Relaxed structures: Fm-3m ScAs(100) on P63mc ZnO(10-10)

6 cells of ScAs(100) on 5 of ZnO(10-10), with [001] along [0001]; the film is strained by −1.5% and −4.9% in the plane and +1.4% along its normal. The learned potential PET-MAD placed the film on the substrate, for up to three pairs of terminations. DFT then relaxed up to 6 Å on each side of the interface, with the rest of the substrate held and the rest of the film rigid, and the same atoms of each slab alone.

The interface (30 As, 80 O, 30 Sc and 80 Zn atoms), relaxed in r2SCAN+rVV10:
220
Lattice="0 5.2019 0 -16.1602 0 0 0 0 48" pbc="T T F"
O -14.547 3.217 6.888
O -11.315 3.217 6.888
O -8.083 3.217 6.888
O -4.851 3.217 6.888
O -1.619 3.217 6.888
Zn -14.551 5.027 7.212
Zn -11.319 5.027 7.212
Zn -8.087 5.027 7.212
Zn -4.855 5.027 7.212
Zn -1.623 5.027 7.212
Zn -12.931 2.608 7.69
Zn -9.699 2.608 7.69
Zn -6.467 2.608 7.69
Zn -3.235 2.608 7.69
Zn -0.003 2.608 7.69
O -12.935 0.644 7.817
O -9.703 0.644 7.817
O -6.471 0.644 7.817
O -3.239 0.644 7.817
O -0.007 0.644 7.817
O -12.929 3.235 9.647
O -9.697 3.235 9.647
O -6.465 3.235 9.647
O -3.233 3.235 9.647
O -0.001 3.235 9.647
Zn -12.93 5.194 9.72
Zn -9.698 5.194 9.72
Zn -6.465 5.194 9.72
Zn -3.233 5.194 9.72
Zn -0.002 5.194 9.72
O -14.545 0.644 10.596
O -11.313 0.644 10.596
O -8.081 0.644 10.596
O -4.849 0.644 10.596
O -1.617 0.644 10.596
Zn -14.545 2.624 10.564
Zn -11.313 2.624 10.564
Zn -8.081 2.624 10.564
Zn -4.849 2.624 10.564
Zn -1.617 2.624 10.564
Zn -14.544 0.002 12.45
Zn -11.312 0.002 12.45
Zn -8.08 0.002 12.45
Zn -4.848 0.002 12.45
Zn -1.616 0.002 12.45
O -14.544 3.228 12.45
O -11.312 3.228 12.45
O -8.08 3.228 12.45
O -4.848 3.228 12.45
O -1.616 3.228 12.45
O -12.928 0.627 13.383
O -9.696 0.627 13.383
O -6.464 0.627 13.383
O -3.232 0.627 13.383
O 0 0.627 13.383
Zn -12.928 2.603 13.383
Zn -9.696 2.603 13.383
Zn -6.464 2.603 13.383
Zn -3.232 2.603 13.383
Zn 0 2.603 13.383
Zn -12.928 0.002 15.249
Zn -9.696 0.002 15.249
Zn -6.464 0.002 15.249
Zn -3.232 0.002 15.249
Zn 0 0.002 15.249
O -12.928 3.228 15.249
O -9.696 3.228 15.249
O -6.464 3.228 15.249
O -3.232 3.228 15.249
O 0 3.228 15.249
O -14.544 0.627 16.182
O -11.312 0.627 16.182
O -8.08 0.627 16.182
O -4.848 0.627 16.182
O -1.616 0.627 16.182
Zn -14.544 2.603 16.182
Zn -11.312 2.603 16.182
Zn -8.08 2.603 16.182
Zn -4.848 2.603 16.182
Zn -1.616 2.603 16.182
Zn -14.544 0.002 18.048
Zn -11.312 0.002 18.048
Zn -8.08 0.002 18.048
Zn -4.848 0.002 18.048
Zn -1.616 0.002 18.048
O -14.544 3.228 18.048
O -11.312 3.228 18.048
O -8.08 3.228 18.048
O -4.848 3.228 18.048
O -1.616 3.228 18.048
O -12.928 0.627 18.981
O -9.696 0.627 18.981
O -6.464 0.627 18.981
O -3.232 0.627 18.981
O 0 0.627 18.981
Zn -12.928 2.603 18.981
Zn -9.696 2.603 18.981
Zn -6.464 2.603 18.981
Zn -3.232 2.603 18.981
Zn 0 2.603 18.981
Zn -12.928 0.002 20.847
Zn -9.696 0.002 20.847
Zn -6.464 0.002 20.847
Zn -3.232 0.002 20.847
Zn 0 0.002 20.847
O -12.928 3.228 20.847
O -9.696 3.228 20.847
O -6.464 3.228 20.847
O -3.232 3.228 20.847
O 0 3.228 20.847
O -14.544 0.627 21.78
O -11.312 0.627 21.78
O -8.08 0.627 21.78
O -4.848 0.627 21.78
O -1.616 0.627 21.78
Zn -14.544 2.603 21.78
Zn -11.312 2.603 21.78
Zn -8.08 2.603 21.78
Zn -4.848 2.603 21.78
Zn -1.616 2.603 21.78
O -14.468 3.222 23.641
O -1.694 3.222 23.641
Zn -14.435 5.19 23.622
Zn -4.773 5.2 23.65
Zn -1.726 5.19 23.621
Zn -8.081 0.015 23.662
O -11.392 3.222 23.655
O -8.081 3.226 23.661
O -4.769 3.222 23.655
Zn -11.388 5.2 23.65
O -0.001 0.626 24.292
Zn -0.001 2.569 24.36
O -9.754 0.622 24.501
O -6.408 0.622 24.5
Zn -9.752 2.583 24.487
Zn -6.41 2.583 24.487
O -12.932 0.602 24.746
O -3.229 0.602 24.746
Zn -12.935 2.584 24.701
Zn -3.226 2.584 24.701
Zn -0.001 5.132 26.052
O -0.001 3.201 26.189
Zn -9.757 0.003 26.39
Zn -6.406 0.002 26.389
O -9.796 3.231 26.375
O -6.366 3.231 26.374
O -12.977 3.204 26.628
O -3.186 3.204 26.628
Zn -12.988 0.018 26.695
Zn -3.175 0.018 26.694
O -8.081 0.676 26.949
Zn -8.081 2.526 26.854
O -14.783 0.609 27.26
O -1.381 0.61 27.259
Zn -14.695 2.583 27.328
Zn -1.468 2.583 27.328
O -11.265 0.595 27.52
O -4.898 0.595 27.519
Zn -11.295 2.616 27.497
Zn -4.868 2.616 27.497
Sc -0.003 0.442 28.903
As -0.003 3.051 29.474
Sc -10.866 0.459 29.568
Sc -5.3 0.459 29.566
As -8.083 0.458 29.892
As -10.794 3.067 29.872
As -5.373 3.067 29.871
As -13.534 0.458 30.019
As -2.633 0.457 30.018
Sc -8.084 3.062 30.143
Sc -13.471 3.063 30.153
Sc -2.696 3.063 30.152
Sc -13.487 0.444 32.75
As -10.78 0.438 32.708
Sc -8.084 0.444 32.716
As -5.388 0.438 32.708
Sc -2.681 0.444 32.75
As -0.004 0.439 32.74
As -13.486 3.045 32.765
Sc -10.787 3.038 32.764
As -8.084 3.044 32.753
Sc -5.381 3.038 32.763
As -2.683 3.045 32.765
Sc -0.004 3.04 32.822
As -13.471 0.441 35.51
Sc -10.777 0.441 35.51
As -8.084 0.441 35.51
Sc -5.391 0.441 35.51
As -2.697 0.441 35.51
Sc -0.004 0.441 35.51
Sc -13.471 3.042 35.51
As -10.777 3.042 35.51
Sc -8.084 3.042 35.51
As -5.391 3.042 35.51
Sc -2.697 3.042 35.51
As -0.004 3.042 35.51
Sc -13.47 0.443 38.279
As -10.779 0.443 38.257
Sc -8.083 0.443 38.279
As -5.393 0.443 38.257
Sc -2.696 0.443 38.279
As -0.006 0.443 38.257
As -13.473 3.044 38.257
Sc -10.777 3.044 38.279
As -8.086 3.044 38.257
Sc -5.39 3.044 38.279
As -2.699 3.044 38.257
Sc -0.003 3.044 38.279
Sc -10.78 0.446 40.923
Sc -5.393 0.446 40.923
Sc -0.006 0.446 40.923
Sc -13.473 3.047 40.923
Sc -8.086 3.047 40.923
Sc -2.7 3.047 40.923
As -13.471 0.445 41.135
As -8.084 0.445 41.135
As -2.697 0.445 41.135
As -10.777 3.046 41.135
As -5.391 3.046 41.135
As -0.004 3.046 41.135

The strained slab of Fm-3m ScAs(100) alone (30 As and 30 Sc atoms), relaxed in r2SCAN+rVV10:
60
Lattice="0 5.2019 0 -16.1602 0 0 0 0 25.6" pbc="T T F"
As -13.474 0.435 7.177
As -8.087 0.435 7.179
As -2.7 0.435 7.179
As -10.78 3.035 7.178
As -5.394 3.036 7.177
As -0.007 3.036 7.179
Sc -10.783 0.436 7.387
Sc -5.396 0.437 7.387
Sc -0.009 0.437 7.388
Sc -13.476 3.038 7.387
Sc -8.09 3.037 7.387
Sc -2.704 3.038 7.387
Sc -13.476 0.433 10.031
Sc -8.088 0.432 10.029
Sc -2.702 0.433 10.029
Sc -10.782 3.033 10.031
Sc -5.395 3.034 10.033
Sc -0.009 3.034 10.029
As -10.782 0.433 10.054
As -5.395 0.433 10.054
As -0.008 0.434 10.055
As -13.475 3.034 10.054
As -8.088 3.034 10.054
As -2.702 3.034 10.054
As -13.472 0.432 12.799
Sc -10.779 0.432 12.799
As -8.085 0.432 12.799
Sc -5.392 0.432 12.799
As -2.699 0.432 12.799
Sc -0.005 0.432 12.799
Sc -13.472 3.033 12.799
As -10.779 3.033 12.799
Sc -8.085 3.033 12.799
As -5.392 3.033 12.799
Sc -2.699 3.033 12.799
As -0.005 3.033 12.799
As -10.781 0.434 15.545
As -5.394 0.434 15.545
As -0.007 0.434 15.545
As -13.474 3.035 15.545
As -8.087 3.035 15.545
As -2.701 3.035 15.545
Sc -13.471 0.434 15.568
Sc -8.085 0.434 15.568
Sc -2.698 0.434 15.568
Sc -10.778 3.035 15.568
Sc -5.391 3.035 15.568
Sc -0.004 3.035 15.568
Sc -10.781 0.437 18.212
Sc -5.394 0.437 18.212
Sc -0.008 0.437 18.212
Sc -13.474 3.038 18.212
Sc -8.088 3.038 18.212
Sc -2.701 3.038 18.212
As -13.472 0.436 18.423
As -8.085 0.436 18.423
As -2.699 0.436 18.423
As -10.779 3.037 18.423
As -5.392 3.037 18.423
As -0.005 3.037 18.423
